Relaxed structures: Fm-3m Al(111) on R-3m Y2C(0001)

12 cells of Al(111) on 7 of Y2C(0001), with [11-2] along [41-50]; the film is strained by −2.0% and −2.0% in the plane and +1.8% along its normal. The learned potential PET-MAD placed the film on the substrate, for up to three pairs of terminations. DFT then relaxed up to 6 Å on each side of the interface, with the rest of the substrate held and the rest of the film rigid, and the same atoms of each slab alone.

The interface (Al72C14Y28), relaxed in r2SCAN+rVV10:
114
Lattice="-1.8051 9.3795 0 -7.2204 -6.253 0 0 0 38.4" pbc="T T F"
Y -7.203 -4.156 7.597
Y -5.398 -1.03 7.597
Y -1.788 -1.03 7.597
Y -7.203 2.097 7.597
Y -3.593 2.097 7.597
Y -5.398 5.223 7.597
Y -1.788 5.223 7.597
C -7.206 -2.07 8.891
C -3.596 -2.07 8.891
C -5.401 1.056 8.891
C -1.791 1.056 8.891
C -7.206 4.183 8.891
C -3.596 4.183 8.891
C -1.791 7.309 8.891
Y -5.396 -3.114 10.276
Y -7.201 0.013 10.276
Y -3.59 0.013 10.276
Y -9.006 3.139 10.276
Y -5.396 3.139 10.276
Y -1.785 3.139 10.276
Y -3.59 6.266 10.276
Y -7.233 -2.077 13.648
Y -7.233 4.173 13.639
Y -3.628 4.166 13.646
Y -1.817 7.298 13.64
Y -3.632 -2.061 13.683
Y -5.415 1.041 13.7
Y -1.838 1.036 13.678
C -5.441 -3.126 14.975
C -7.226 -0.006 14.984
C -0.01 -0.002 14.963
C -5.436 3.132 14.987
C -1.829 3.113 14.967
C -3.625 6.26 14.957
C -3.625 -0.004 15.079
Y -7.228 -4.171 16.306
Y -7.259 2.098 16.321
Y -5.43 5.209 16.311
Y -1.824 5.207 16.288
Y -5.462 -1.075 16.386
Y -1.775 -1.062 16.357
Y -3.623 2.131 16.385
Al -5.737 -3.486 18.983
Al -7.584 -1.479 19.026
Al -8.576 3.289 18.983
Al -5.851 3.698 19.012
Al -3.195 4.296 18.954
Al -2.161 6.927 18.964
Al -1.399 2.241 19.065
Al -4.862 6.49 19.055
Al -6.68 1.088 19.155
Al -2.226 -0.326 19.297
Al -4.874 -0.903 19.378
Al -4.049 1.675 19.368
Al -7.035 -4.557 21.431
Al -7.95 0.136 21.425
Al -7.038 2.762 21.44
Al -1.631 3.787 21.405
Al -6.149 5.356 21.417
Al -3.419 5.879 21.385
Al -6.166 -1.972 21.52
Al -4.343 3.307 21.505
Al -2.487 8.477 21.488
Al -3.406 -1.442 21.574
Al -5.25 0.664 21.589
Al -2.503 1.19 21.574
Al -7.316 -3.002 23.867
Al -4.608 -2.481 23.867
Al -6.413 -0.396 23.867
Al -3.705 0.125 23.867
Al -0.998 0.646 23.867
Al -8.218 1.688 23.867
Al -5.511 2.209 23.867
Al -2.803 2.73 23.867
Al -7.316 4.293 23.867
Al -4.608 4.814 23.867
Al -1.9 5.335 23.867
Al -3.705 7.42 23.867
Al -5.811 -3.523 26.203
Al -7.616 -1.439 26.203
Al -4.909 -0.917 26.203
Al -2.201 -0.396 26.203
Al -6.714 1.167 26.203
Al -4.006 1.688 26.203
Al -1.299 2.209 26.203
Al -8.519 3.251 26.203
Al -5.811 3.772 26.203
Al -3.104 4.293 26.203
Al -4.909 6.378 26.203
Al -2.201 6.899 26.203
Al -7.012 -4.57 28.532
Al -6.109 -1.965 28.532
Al -3.402 -1.444 28.532
Al -7.914 0.12 28.532
Al -5.207 0.641 28.532
Al -2.499 1.162 28.532
Al -7.012 2.725 28.532
Al -4.304 3.246 28.532
Al -1.597 3.767 28.532
Al -6.109 5.331 28.532
Al -3.402 5.852 28.532
Al -2.499 8.457 28.532
Al -7.315 -3.012 30.887
Al -4.607 -2.49 30.887
Al -6.412 -0.406 30.887
Al -3.704 0.115 30.887
Al -0.997 0.636 30.887
Al -8.217 1.678 30.887
Al -5.51 2.199 30.887
Al -2.802 2.72 30.887
Al -7.315 4.284 30.887
Al -4.607 4.805 30.887
Al -1.899 5.326 30.887
Al -3.704 7.41 30.887

The strained slab of Fm-3m Al(111) alone (Al72), relaxed in r2SCAN+rVV10:
72
Lattice="-1.8051 9.3795 0 -7.2204 -6.253 0 0 0 25.6" pbc="T T F"
Al -5.827 -3.509 6.949
Al -7.632 -1.424 6.949
Al -4.924 -0.903 6.949
Al -2.217 -0.382 6.949
Al -6.729 1.181 6.949
Al -4.022 1.702 6.949
Al -1.314 2.223 6.949
Al -8.534 3.265 6.949
Al -5.827 3.787 6.949
Al -3.119 4.308 6.949
Al -4.924 6.392 6.949
Al -2.217 6.913 6.949
Al -7.027 -4.553 9.298
Al -6.124 -1.948 9.298
Al -3.417 -1.427 9.298
Al -7.929 0.136 9.298
Al -5.222 0.658 9.298
Al -2.514 1.179 9.298
Al -7.027 2.742 9.298
Al -4.319 3.263 9.298
Al -1.611 3.784 9.298
Al -6.124 5.347 9.298
Al -3.417 5.869 9.298
Al -2.514 8.474 9.298
Al -7.33 -2.988 11.631
Al -4.622 -2.466 11.631
Al -6.427 -0.382 11.631
Al -3.72 0.139 11.631
Al -1.012 0.66 11.631
Al -8.232 1.702 11.631
Al -5.525 2.223 11.631
Al -2.817 2.744 11.631
Al -7.33 4.308 11.631
Al -4.622 4.829 11.631
Al -1.915 5.35 11.631
Al -3.72 7.434 11.631
Al -5.826 -3.509 13.968
Al -7.631 -1.424 13.968
Al -4.923 -0.903 13.968
Al -2.216 -0.382 13.968
Al -6.728 1.181 13.968
Al -4.021 1.702 13.968
Al -1.313 2.223 13.968
Al -8.533 3.266 13.968
Al -5.826 3.787 13.968
Al -3.118 4.308 13.968
Al -4.923 6.392 13.968
Al -2.216 6.913 13.968
Al -7.026 -4.556 16.297
Al -6.124 -1.95 16.297
Al -3.416 -1.429 16.297
Al -7.929 0.134 16.297
Al -5.221 0.655 16.297
Al -2.513 1.176 16.297
Al -7.026 2.739 16.297
Al -4.318 3.261 16.297
Al -1.611 3.782 16.297
Al -6.124 5.345 16.297
Al -3.416 5.866 16.297
Al -2.513 8.471 16.297
Al -7.329 -2.997 18.651
Al -4.621 -2.476 18.651
Al -6.426 -0.392 18.651
Al -3.719 0.129 18.651
Al -1.011 0.65 18.651
Al -8.232 1.693 18.651
Al -5.524 2.214 18.651
Al -2.816 2.735 18.651
Al -7.329 4.298 18.651
Al -4.621 4.819 18.651
Al -1.914 5.34 18.651
Al -3.719 7.424 18.651
